Relaxed crystal structures

Dy2SeS2 (Immm), relaxed in r2SCAN+rVV10:
{"group": "Immm", "cell": {"a": 4.013, "b": 5.355, "c": 12.625}, "sites": [["Dy", "4i", 0, 0, 0.1607], ["Se", "2b", 0, 0.5, 0.5], ["S", "4j", 0.5, 0, 0.3057]]}

Cu2Al2SeS3 (C2), relaxed in r2SCAN+rVV10:
{"group": "I2", "cell": {"a": 5.347, "b": 5.343, "c": 10.582, "beta": 89.68}, "sites": [["Cu", "4c", 0.7355, 0.0065, 0.1322], ["Al", "4c", 0.2564, 0.4855, 0.1274], ["Se", "2a", 0, 0.7445, 0], ["S", "2b", 0, 0.7481, 0.5], ["S", "4c", 0.0083, 0.241, 0.25]]}

Cu2B2SeS3 (C2), relaxed in r2SCAN+rVV10:
{"group": "I2", "cell": {"a": 5.101, "b": 4.997, "c": 9.152, "beta": 89.02}, "sites": [["Cu", "4c", 0.7393, 0.006, 0.1338], ["B", "4c", 0.2597, 0.4834, 0.1283], ["Se", "2a", 0, 0.6963, 0], ["S", "2b", 0, 0.7885, 0.5], ["S", "4c", 0.0554, 0.2386, 0.2498]]}

B4SeS3 (R3m), relaxed in r2SCAN+rVV10:
{"group": "R3m", "cell": {"a": 3.104, "c": 41.222}, "sites": [["B", "3a", 0, 0, 0.0205], ["B", "3a", 0, 0, 0.9796], ["B", "3a", 0, 0, 0.4823], ["B", "3a", 0, 0, 0.5233], ["Se", "3a", 0, 0, 0.377], ["S", "3a", 0, 0, 0.1289], ["S", "3a", 0, 0, 0.6262], ["S", "3a", 0, 0, 0.8766]]}

B4SeS3 (Pm), relaxed in r2SCAN+rVV10:
{"group": "Pm", "cell": {"a": 5.371, "b": 3.103, "c": 7.122, "beta": 104.5}, "sites": [["B", "1a", 0.046, 0, 0.1226], ["B", "1b", 0.5313, 0.5, 0.1226], ["B", "1a", 0.9579, 0, 0.8774], ["B", "1b", 0.4572, 0.5, 0.8775], ["Se", "1a", 0.7505, 0, 0.2622], ["S", "1b", 0.2463, 0.5, 0.2407], ["S", "1a", 0.2511, 0, 0.7564], ["S", "1b", 0.7513, 0.5, 0.759]]}
